Relaxed crystal structures

ZnCr2S4 (Fd-3m), relaxed in PBE:
{"group": "Fd-3m", "origin": 2, "cell": {"a": 10.011}, "sites": [["Zn", "8a", 0.125, 0.125, 0.125], ["Cr", "16d", 0.5, 0.5, 0.5], ["S", "32e", 0.2602, 0.2602, 0.2602]]}

HgCr2S4 (Fd-3m), relaxed in PBE:
{"group": "Fd-3m", "origin": 2, "cell": {"a": 10.329}, "sites": [["Hg", "8a", 0.125, 0.125, 0.125], ["Cr", "16d", 0.5, 0.5, 0.5], ["S", "32e", 0.2668, 0.2668, 0.2668]]}

Li2MnF4 (Fd-3m), relaxed in PBE:
{"group": "Fd-3m", "origin": 2, "cell": {"a": 8.565}, "sites": [["Mn", "8a", 0.125, 0.125, 0.125], ["Li", "16d", 0.5, 0.5, 0.5], ["F", "32e", 0.2598, 0.2598, 0.2598]]}

Fe2GeO4 (Fd-3m), relaxed in PBE:
{"group": "Fd-3m", "origin": 2, "cell": {"a": 8.453}, "sites": [["Ge", "8a", 0.125, 0.125, 0.125], ["Fe", "16d", 0.5, 0.5, 0.5], ["O", "32e", 0.2482, 0.2482, 0.2482]]}

LiMn2O4 (Fd-3m), relaxed in PBE:
{"group": "Fd-3m", "origin": 2, "cell": {"a": 8.31}, "sites": [["Li", "8a", 0.125, 0.125, 0.125], ["Mn", "16d", 0.5, 0.5, 0.5], ["O", "32e", 0.2633, 0.2633, 0.2633]]}
